Computed properties of HfZn3AlGa2 (P1)

This crystal was built from HfZn3Ga3 (R-3m; itself a constructed crystal) by replacing 33.3% of the Ga by Al in an ordered pattern, then rearranging the Al and Ga atoms into a pattern of space group P1.

We optimised the atoms and lattice with plane-wave r2SCAN in our DFT code. We then ran the hybrid HSE06 (our DFT code) on the result. For comparison we relaxed it with the machine-learned potential PET-MAD-S 1.6.

Computing times, on virtual CPUs of a shared AMD EPYC server
Method | k-points | One run
r2SCAN (our DFT code) | 6×6×3 | 4.2 min on 1 CPU
r2SCAN (GPAW) | 6×6×3 | not given
r2SCAN+SOC (our DFT code) | 6×6×3 | 3.5 min on 4 CPUs
MS-B86bl (VASP) | 6×6×3 | not given
HSE06 (our DFT code) | 6×6×3 | 2.1 min on 8 CPUs
PET-MAD-S 1.6 | n/a | under 1 s on 1 CPU
One run is the wall time to compute the 14-atom cell from scratch, at fixed geometry with those k-points, plus any analysis of its bands, orbitals and charges, which differs between methods.

HSE06 tends to make a metal's bands too wide and its moments too large, so a GGA is often nearer to measurement. The density of states is a broadened average over interpolated bands, and can be 20% or more from the value at the Fermi level itself. The k-mesh alone can make changes of about 3% in the density of states, so its trend here is hardly resolved.

Formation energy (eV/atom): r2SCAN gives −0.184, PET-MAD-S 1.6 gives −0.166
Volume per atom (Å³): r2SCAN gives 17.73, PET-MAD-S 1.6 gives 17.82
Bulk modulus (GPa): PET-MAD-S 1.6 gives 85
Density of states within 0.4 eV of E_F (states/eV per atom): r2SCAN gives 0.26, HSE06 gives 0.22

It has no band gap in r2SCAN. It has none in HSE06 either.

At 0 K, PET-MAD-S 1.6 finds no imaginary vibration in a supercell of 56 atoms. In r2SCAN another ordering, of space group C2/m, lies 2 meV/atom lower.

The crystal is triclinic (P1). Its primitive cell in extended XYZ format, in Å:
14
Lattice="5.5284 -0.0144 0.0098 -2.7602 1.6079 4.6873 0.025 -9.5448 0.0672" pbc="T T T"
Zn 0.015 -1.587 2.361
Zn 2.787 -6.367 2.401
Zn 1.4 -8.733 2.421
Zn -1.353 -3.988 2.372
Zn -1.391 0.788 2.369
Zn 1.414 -3.964 2.362
Al 2.774 -9.545 0.082
Al -1.381 -0.786 4.704
Ga -2.731 -3.158 4.706
Ga 1.403 -5.567 4.738
Ga 4.135 -2.383 0.042
Ga -1.356 -5.559 4.732
Hf 5.539 -9.548 0.086
Hf 0.034 -3.184 4.717